Relaxed structures from a DFT study of B on Ge's site at the 30° Shockley partial in Ge (Fd-3m)

They can include metastable forms and reference structures, such as a clean host or a free molecule. Learned potentials proposed many of the starting structures, and made any amorphous part.

The defect in the dipole's cell (BGe575, charge +1), relaxed in r2SCAN:
576
Lattice="21.4749 -19.7064 0.976 20.3655 19.7064 -0.8394 0 0 16.0607" pbc="T T T"
Ge 12.511 9.424 -0.337
Ge 28.786 10.219 -0.263
Ge 17.223 6.146 -0.164
Ge 26.501 6.959 -0.19
Ge 19.524 9.418 -0.153
Ge 26.475 9.408 -0.202
Ge 14.85 10.238 -0.216
Ge 21.844 10.231 -0.151
Ge 14.874 12.71 -0.19
Ge 17.281 3.685 -0.094
Ge 24.278 3.684 -0.065
Ge 24.195 6.139 -0.138
Ge 19.546 6.956 -0.137
Ge 21.851 12.693 -0.12
Ge 17.214 13.518 -0.129
Ge 24.167 13.51 -0.149
Ge 24.204 15.97 -0.078
Ge 21.966 2.865 -0.047
Ge 17.274 15.982 -0.043
Ge 19.614 16.809 -0.026
Ge 19.753 -0.413 0.089
Ge 15.199 0.403 0.074
Ge 22.055 0.406 0.067
Ge 12.933 -0.432 0.154
Ge 12.969 -2.905 0.288
Ge 26.896 -2.857 0.269
Ge 29.329 -6.943 0.428
Ge 10.747 -6.31 0.462
Ge 31.663 -6.085 0.528
Ge 10.739 -3.901 0.458
Ge 31.664 -3.588 0.469
Ge 8.415 -7.048 0.589
Ge 6.141 -2.899 0.697
Ge 34.027 -2.808 0.885
Ge 6.204 -0.412 0.873
Ge 3.945 0.429 0.975
Ge 41.288 -0.424 1.112
Ge 39.001 0.419 1.179
Ge 4.229 2.887 1.206
Ge 6.598 3.689 1.28
Ge 34.236 -0.352 1.355
Ge 6.647 6.157 1.37
Ge 34.466 3.764 1.541
Ge 34.578 6.199 1.562
Ge 8.995 6.943 1.581
Ge 11.345 10.273 1.641
Ge 13.709 6.138 1.746
Ge 29.995 6.944 1.731
Ge 29.958 9.394 1.718
Ge 9.598 -0.655 1.792
Ge 11.432 2.81 1.753
Ge 13.754 3.671 1.832
Ge 27.68 6.15 1.797
Ge 16.038 6.959 1.827
Ge 16.025 9.425 1.805
Ge 25.316 10.221 1.815
Ge 25.313 12.673 1.84
Ge 18.463 2.863 1.938
Ge 25.471 2.874 1.945
Ge 20.779 3.679 1.943
Ge 27.778 3.701 1.899
Ge 20.715 6.138 1.881
Ge 23.03 6.952 1.87
Ge 23.003 9.409 1.854
Ge 18.355 10.237 1.85
Ge 18.371 12.701 1.883
Ge 20.697 13.517 1.896
Ge 30.1 -0.376 2.029
Ge 25.571 0.418 2.024
Ge 32.113 3.116 1.965
Ge 20.749 15.978 1.977
Ge 23.072 16.806 1.951
Ge 16.287 -0.421 2.135
Ge 23.268 -0.409 2.064
Ge 11.746 0.383 2.134
Ge 18.589 0.406 2.093
Ge 18.755 -16.813 2.202
Ge 21.077 -15.986 2.174
Ge 21.076 -3.685 2.212
Ge 16.422 -2.879 2.228
Ge 23.391 -2.866 2.217
Ge 21.138 -13.525 2.256
Ge 16.517 -12.692 2.314
Ge 23.463 -12.707 2.268
Ge 16.522 -10.242 2.34
Ge 23.483 -10.243 2.302
Ge 18.834 -9.421 2.3
Ge 25.812 -9.428 2.348
Ge 18.816 -6.964 2.285
Ge 25.803 -6.962 2.327
Ge 21.13 -6.144 2.273
Ge 14.128 -3.716 2.294
Ge 28.092 -3.671 2.321
Ge 14.171 -6.173 2.351
Ge 28.13 -6.138 2.407
Ge 9.581 -3.012 2.431
Ge 30.407 -2.804 2.4
Ge 32.225 0.697 2.372
Ge 30.492 -10.276 2.512
Ge 11.895 -9.475 2.463
Ge 11.88 -7.034 2.482
Ge 32.839 -6.945 2.572
Ge 7.257 -6.226 2.608
Ge 7.276 -3.785 2.651
Ge 35.185 -6.153 2.781
Ge 7.576 0.376 2.799
Ge 35.227 -3.682 2.873
Ge 37.598 -2.89 2.945
Ge 2.828 -0.426 2.975
Ge 0.542 0.417 3.04
Ge 37.878 -0.433 3.176
Ge 35.623 0.417 3.279
Ge 7.798 2.824 3.271
Ge 35.682 2.903 3.457
Ge 10.173 6.083 3.624
Ge 33.364 6.945 3.574
Ge 10.17 3.585 3.685
B 31.103 3.868 3.705
Ge 31.093 5.962 3.692
Ge 12.508 6.94 3.725
Ge 12.512 9.425 3.678
Ge 28.795 10.222 3.732
Ge 29.146 3.019 3.844
Ge 26.52 6.956 3.82
Ge 26.482 9.409 3.811
Ge 14.848 10.244 3.799
Ge 14.867 12.719 3.828
Ge 14.949 2.854 3.884
Ge 17.274 3.678 3.923
Ge 24.27 3.681 3.931
Ge 17.216 6.141 3.852
Ge 24.209 6.14 3.873
Ge 19.54 6.954 3.878
Ge 19.522 9.417 3.861
Ge 21.844 10.232 3.863
Ge 21.857 12.695 3.893
Ge 17.207 13.521 3.893
Ge 24.176 13.511 3.863
Ge 24.224 15.973 3.931
Ge 28.954 0.519 3.999
Ge 21.962 2.864 3.959
Ge 17.261 15.984 3.982
Ge 19.598 16.809 3.996
Ge 19.798 -0.414 4.089
Ge 26.693 -0.366 4.08
Ge 15.074 0.4 4.123
Ge 22.1 0.406 4.066
Ge 22.212 -16.816 4.178
Ge 17.621 -15.978 4.228
Ge 24.552 -15.987 4.196
Ge 17.593 -3.702 4.235
Ge 24.583 -3.672 4.248
Ge 19.898 -2.874 4.207
Ge 12.765 -0.457 4.232
Ge 17.671 -13.52 4.302
Ge 24.619 -13.524 4.28
Ge 19.985 -12.7 4.271
Ge 26.958 -12.712 4.343
Ge 19.998 -10.238 4.303
Ge 22.318 -9.42 4.305
Ge 15.336 -6.995 4.345
Ge 22.304 -6.956 4.29
Ge 17.644 -6.162 4.292
Ge 24.627 -6.137 4.317
Ge 12.97 -2.906 4.309
Ge 26.902 -2.827 4.287
Ge 13.041 -10.318 4.436
Ge 26.987 -10.241 4.369
Ge 15.344 -9.454 4.356
Ge 29.335 -6.943 4.441
Ge 29.326 -9.428 4.49
Ge 10.7 -6.18 4.483
Ge 31.672 -6.087 4.539
Ge 10.681 -3.716 4.489
Ge 31.682 -3.592 4.474
Ge 8.408 -7.034 4.597
Ge 6.184 -2.929 4.702
Ge 6.4 -0.461 4.82
Ge 34.063 -2.831 4.878
Ge 4.097 0.407 4.939
Ge 32.299 0.691 4.921
Ge 41.219 -0.424 5.171
Ge 38.93 0.418 5.248
Ge 4.251 2.877 5.209
Ge 34.425 -0.393 5.259
Ge 6.612 3.681 5.276
Ge 32.151 3.107 5.369
Ge 6.656 6.152 5.375
Ge 34.509 3.772 5.457
Ge 34.588 6.206 5.543
Ge 9.001 6.941 5.59
Ge 29.988 6.947 5.68
Ge 29.955 9.396 5.714
Ge 11.344 10.274 5.656
Ge 11.401 2.793 5.783
Ge 27.781 3.698 5.813
Ge 13.698 6.125 5.766
Ge 27.678 6.15 5.829
Ge 16.03 6.951 5.842
Ge 16.023 9.419 5.817
Ge 25.315 10.218 5.827
Ge 30.278 -0.346 5.922
Ge 18.468 2.865 5.949
Ge 25.469 2.876 5.928
Ge 13.736 3.653 5.852
Ge 20.717 6.139 5.891
Ge 23.032 6.951 5.877
Ge 23.002 9.408 5.866
Ge 18.354 10.231 5.864
Ge 18.375 12.695 5.894
Ge 25.307 12.67 5.86
Ge 20.701 13.515 5.907
Ge 20.782 3.68 5.953
Ge 20.758 15.977 5.984
Ge 23.083 16.807 5.957
Ge 16.325 -0.422 6.1
Ge 23.239 -0.41 6.107
Ge 18.617 0.408 6.074
Ge 25.532 0.42 6.078
Ge 18.739 -16.814 6.224
Ge 21.066 -15.984 6.198
Ge 21.073 -3.686 6.228
Ge 16.426 -2.88 6.233
Ge 23.386 -2.866 6.232
Ge 21.132 -13.523 6.274
Ge 16.525 -12.686 6.32
Ge 23.458 -12.701 6.287
Ge 23.484 -10.237 6.317
Ge 18.836 -9.419 6.314
Ge 18.814 -6.963 6.303
Ge 25.812 -6.953 6.34
Ge 21.128 -6.145 6.29
Ge 14.134 -3.72 6.312
Ge 28.113 -3.65 6.33
Ge 11.574 0.357 6.256
Ge 16.525 -10.237 6.352
Ge 11.894 -9.479 6.441
Ge 25.814 -9.421 6.364
Ge 11.884 -7.04 6.441
Ge 14.176 -6.177 6.355
Ge 28.143 -6.125 6.416
Ge 30.442 -2.784 6.4
Ge 30.493 -10.278 6.526
Ge 32.834 -6.945 6.591
Ge 7.249 -6.232 6.627
Ge 9.548 -3.002 6.579
Ge 7.253 -3.792 6.701
Ge 35.177 -6.152 6.805
Ge 35.215 -3.679 6.902
Ge 2.896 -0.424 6.932
Ge 7.39 0.414 6.922
Ge 37.576 -2.882 6.972
Ge 0.607 0.418 7.009
Ge 37.731 -0.413 7.242
Ge 9.528 -0.649 7.253
Ge 7.761 2.847 7.305
Ge 35.427 0.451 7.363
Ge 35.6 2.919 7.458
Ge 31.175 3.693 7.615
Ge 10.164 6.087 7.644
Ge 33.426 7 7.576
Ge 10.152 3.592 7.708
Ge 31.129 6.151 7.689
Ge 12.503 6.94 7.742
Ge 12.511 9.424 7.692
Ge 28.785 10.22 7.729
Ge 26.501 6.956 7.832
Ge 26.476 9.406 7.825
Ge 14.85 10.237 7.813
Ge 14.875 12.71 7.837
Ge 29.086 0.459 7.947
Ge 14.964 2.853 7.895
Ge 28.883 2.909 7.86
Ge 17.281 3.685 7.935
Ge 24.278 3.684 7.931
Ge 17.223 6.146 7.865
Ge 24.195 6.14 7.889
Ge 19.546 6.957 7.892
Ge 19.523 9.418 7.877
Ge 21.844 10.231 7.878
Ge 21.85 12.693 7.91
Ge 17.215 13.517 7.901
Ge 24.166 13.511 7.879
Ge 21.965 2.865 7.968
Ge 17.275 15.981 7.985
Ge 24.203 15.97 7.952
Ge 19.614 16.809 8.004
Ge 19.753 -0.413 8.117
Ge 26.778 -0.401 8.059
Ge 15.198 0.403 8.104
Ge 22.055 0.407 8.092
Ge 22.227 -16.815 8.185
Ge 17.572 -15.986 8.238
Ge 24.565 -15.989 8.199
Ge 19.894 -2.87 8.223
Ge 12.932 -0.432 8.184
Ge 17.653 -13.526 8.317
Ge 24.625 -13.526 8.288
Ge 19.973 -12.707 8.288
Ge 19.993 -10.245 8.318
Ge 22.314 -9.425 8.321
Ge 22.302 -6.962 8.304
Ge 17.641 -6.151 8.309
Ge 24.626 -6.145 8.33
Ge 17.589 -3.692 8.251
Ge 24.575 -3.682 8.259
Ge 12.969 -2.905 8.316
Ge 26.897 -2.856 8.298
Ge 26.965 -12.72 8.353
Ge 13.049 -10.258 8.448
Ge 26.988 -10.247 8.382
Ge 15.359 -9.434 8.37
Ge 15.334 -6.981 8.362
Ge 29.325 -9.43 8.504
Ge 29.329 -6.944 8.456
Ge 10.748 -6.31 8.487
Ge 10.739 -3.902 8.486
Ge 31.666 -3.59 8.495
Ge 8.415 -7.048 8.601
Ge 31.663 -6.087 8.558
Ge 6.14 -2.898 8.727
Ge 34.036 -2.832 8.913
Ge 6.203 -0.411 8.903
Ge 3.945 0.429 9.005
Ge 41.287 -0.424 9.141
Ge 39 0.417 9.206
Ge 4.226 2.887 9.237
Ge 6.596 3.689 9.312
Ge 34.255 -0.386 9.384
Ge 6.646 6.157 9.401
Ge 34.551 3.765 9.531
Ge 34.577 6.205 9.572
Ge 8.995 6.942 9.611
Ge 32.244 3.001 9.717
Ge 29.965 7.002 9.699
Ge 29.945 9.439 9.723
Ge 11.345 10.271 9.671
Ge 9.598 -0.656 9.821
Ge 11.434 2.81 9.783
Ge 13.71 6.137 9.776
Ge 27.67 6.154 9.832
Ge 16.025 9.426 9.835
Ge 25.317 10.223 9.841
Ge 13.755 3.67 9.863
Ge 27.723 3.699 9.882
Ge 20.714 6.138 9.909
Ge 16.038 6.959 9.857
Ge 23.029 6.951 9.897
Ge 23.004 9.409 9.882
Ge 18.355 10.236 9.881
Ge 18.371 12.701 9.914
Ge 25.313 12.674 9.868
Ge 20.697 13.517 9.927
Ge 30.093 -0.39 10.047
Ge 25.562 0.412 10.047
Ge 18.467 2.865 9.965
Ge 25.428 2.87 9.953
Ge 20.784 3.679 9.966
Ge 20.749 15.978 10.007
Ge 23.071 16.806 9.982
Ge 23.26 -0.413 10.09
Ge 18.59 0.408 10.121
Ge 18.738 -16.814 10.221
Ge 21.066 -15.987 10.2
Ge 21.073 -3.687 10.241
Ge 23.387 -2.87 10.245
Ge 16.288 -0.419 10.164
Ge 11.747 0.382 10.164
Ge 21.134 -13.527 10.285
Ge 16.519 -12.691 10.342
Ge 23.461 -12.709 10.298
Ge 23.481 -10.245 10.331
Ge 18.836 -9.422 10.328
Ge 18.815 -6.964 10.314
Ge 21.129 -6.147 10.302
Ge 14.129 -3.712 10.322
Ge 28.088 -3.677 10.35
Ge 16.423 -2.877 10.257
Ge 16.524 -10.239 10.368
Ge 25.81 -9.431 10.377
Ge 25.801 -6.965 10.356
Ge 14.173 -6.168 10.379
Ge 28.129 -6.143 10.437
Ge 30.407 -2.816 10.429
Ge 32.239 0.652 10.393
Ge 30.491 -10.277 10.542
Ge 11.898 -9.467 10.486
Ge 11.881 -7.027 10.509
Ge 9.581 -3.014 10.46
Ge 32.839 -6.948 10.602
Ge 7.259 -6.232 10.63
Ge 7.278 -3.789 10.678
Ge 35.188 -6.164 10.812
Ge 7.576 0.374 10.83
Ge 35.234 -3.697 10.903
Ge 37.601 -2.896 10.976
Ge 2.827 -0.426 11.005
Ge 0.54 0.417 11.07
Ge 37.886 -0.438 11.208
Ge 35.626 0.398 11.312
Ge 7.798 2.823 11.301
Ge 35.684 2.883 11.49
Ge 33.429 7.005 11.604
Ge 10.17 3.585 11.716
Ge 31.106 3.874 11.729
Ge 10.174 6.082 11.655
Ge 31.092 6.282 11.724
Ge 12.512 9.425 11.709
Ge 12.509 6.939 11.756
Ge 26.51 6.964 11.849
Ge 26.479 9.416 11.841
Ge 14.848 10.242 11.832
Ge 28.792 10.23 11.762
Ge 14.954 2.855 11.914
Ge 28.872 2.891 11.893
Ge 17.217 6.141 11.882
Ge 24.202 6.14 11.903
Ge 19.541 6.954 11.909
Ge 19.524 9.416 11.891
Ge 21.846 10.231 11.893
Ge 14.868 12.716 11.862
Ge 21.858 12.694 11.923
Ge 17.208 13.519 11.925
Ge 24.178 13.512 11.892
Ge 28.911 0.42 12.03
Ge 21.957 2.865 11.989
Ge 17.28 3.679 11.954
Ge 24.262 3.682 11.961
Ge 17.261 15.983 12.015
Ge 24.225 15.973 11.961
Ge 19.598 16.808 12.028
Ge 19.798 -0.411 12.119
Ge 26.645 -0.412 12.109
Ge 22.099 0.407 12.096
Ge 22.201 -16.816 12.208
Ge 24.545 -15.988 12.226
Ge 19.9 -2.87 12.238
Ge 15.076 0.401 12.153
Ge 17.62 -15.983 12.261
Ge 17.665 -13.524 12.333
Ge 24.617 -13.525 12.311
Ge 19.981 -12.704 12.301
Ge 19.994 -10.243 12.334
Ge 22.314 -9.427 12.335
Ge 22.296 -6.966 12.32
Ge 17.652 -6.152 12.322
Ge 24.618 -6.153 12.347
Ge 17.596 -3.695 12.265
Ge 24.564 -3.692 12.278
Ge 12.971 -2.905 12.34
Ge 26.88 -2.861 12.318
Ge 12.766 -0.456 12.262
Ge 26.957 -12.714 12.374
Ge 26.985 -10.243 12.399
Ge 15.366 -9.427 12.385
Ge 15.346 -6.974 12.375
Ge 13.066 -10.269 12.466
Ge 29.324 -9.43 12.52
Ge 29.334 -6.946 12.471
Ge 10.701 -6.178 12.513
Ge 10.682 -3.714 12.519
Ge 31.683 -3.599 12.505
Ge 8.407 -7.028 12.628
Ge 31.672 -6.092 12.57
Ge 6.187 -2.936 12.733
Ge 6.401 -0.465 12.85
Ge 34.07 -2.854 12.909
Ge 4.098 0.406 12.969
Ge 32.308 0.647 12.965
Ge 41.22 -0.425 13.203
Ge 4.25 2.876 13.238
Ge 34.441 -0.423 13.295
Ge 38.931 0.416 13.282
Ge 6.611 3.68 13.305
Ge 6.655 6.152 13.405
Ge 34.575 3.773 13.52
Ge 34.585 6.211 13.592
Ge 9.001 6.941 13.621
Ge 32.28 2.992 13.674
Ge 11.344 10.273 13.687
Ge 11.402 2.793 13.813
Ge 13.699 6.125 13.796
Ge 29.96 7.006 13.773
Ge 16.023 9.418 13.849
Ge 29.944 9.443 13.768
Ge 13.738 3.652 13.882
Ge 27.717 3.702 13.902
Ge 20.717 6.139 13.923
Ge 27.664 6.157 13.856
Ge 16.031 6.95 13.873
Ge 23.031 6.95 13.911
Ge 23.003 9.407 13.898
Ge 18.355 10.23 13.895
Ge 25.315 10.221 13.861
Ge 18.376 12.695 13.926
Ge 25.307 12.671 13.891
Ge 20.702 13.514 13.938
Ge 30.265 -0.361 13.963
Ge 18.472 2.866 13.983
Ge 25.423 2.87 13.981
Ge 20.788 3.68 13.99
Ge 20.759 15.976 14.015
Ge 23.084 16.807 13.987
Ge 16.327 -0.42 14.131
Ge 23.231 -0.415 14.14
Ge 18.619 0.409 14.106
Ge 25.522 0.413 14.115
Ge 21.058 -15.986 14.233
Ge 18.727 -16.815 14.267
Ge 21.129 -13.524 14.306
Ge 23.456 -12.703 14.317
Ge 23.481 -10.239 14.348
Ge 18.837 -9.42 14.346
Ge 18.813 -6.963 14.335
Ge 21.127 -6.147 14.322
Ge 14.135 -3.716 14.344
Ge 21.069 -3.688 14.26
Ge 16.428 -2.878 14.265
Ge 23.381 -2.871 14.265
Ge 11.575 0.356 14.287
Ge 16.525 -12.687 14.354
Ge 16.526 -10.236 14.385
Ge 25.812 -9.424 14.395
Ge 25.808 -6.957 14.371
Ge 14.179 -6.171 14.388
Ge 28.14 -6.131 14.448
Ge 28.105 -3.659 14.362
Ge 30.437 -2.797 14.431
Ge 11.898 -9.47 14.479
Ge 11.886 -7.032 14.474
Ge 30.492 -10.278 14.556
Ge 32.834 -6.946 14.623
Ge 9.549 -3.003 14.61
Ge 7.252 -6.238 14.665
Ge 7.255 -3.797 14.734
Ge 35.177 -6.153 14.84
Ge 35.214 -3.68 14.944
Ge 37.575 -2.882 15.004
Ge 2.897 -0.425 14.962
Ge 0.609 0.418 15.04
Ge 7.391 0.413 14.952
Ge 9.528 -0.65 15.284
Ge 37.731 -0.412 15.275
Ge 7.761 2.846 15.334
Ge 35.428 0.454 15.398
Ge 35.6 2.923 15.547
Ge 33.427 7.001 15.627
Ge 10.152 3.592 15.737
Ge 10.164 6.087 15.674
Ge 31.13 6.153 15.741
Ge 31.177 3.696 15.811
Ge 12.503 6.94 15.772
Ge 14.964 2.853 15.926
Ge 28.879 2.907 15.91
Ge 29.082 0.457 15.99
Ge 26.775 -0.403 16.092
Ge 22.229 -16.815 16.215
Ge 24.567 -15.989 16.229
Ge 17.573 -15.986 16.297
Ge 24.626 -13.526 16.318
Ge 19.974 -12.707 16.32
Ge 22.302 -6.963 16.335
Ge 17.641 -6.151 16.341
Ge 17.589 -3.692 16.283
Ge 24.573 -3.683 16.291
Ge 19.894 -2.87 16.256
Ge 17.654 -13.526 16.354
Ge 26.965 -12.72 16.383
Ge 19.993 -10.244 16.351
Ge 26.988 -10.247 16.413
Ge 15.359 -9.434 16.403
Ge 22.314 -9.425 16.353
Ge 15.334 -6.98 16.394
Ge 24.625 -6.146 16.362
Ge 13.049 -10.257 16.484
Ge 29.325 -9.429 16.535
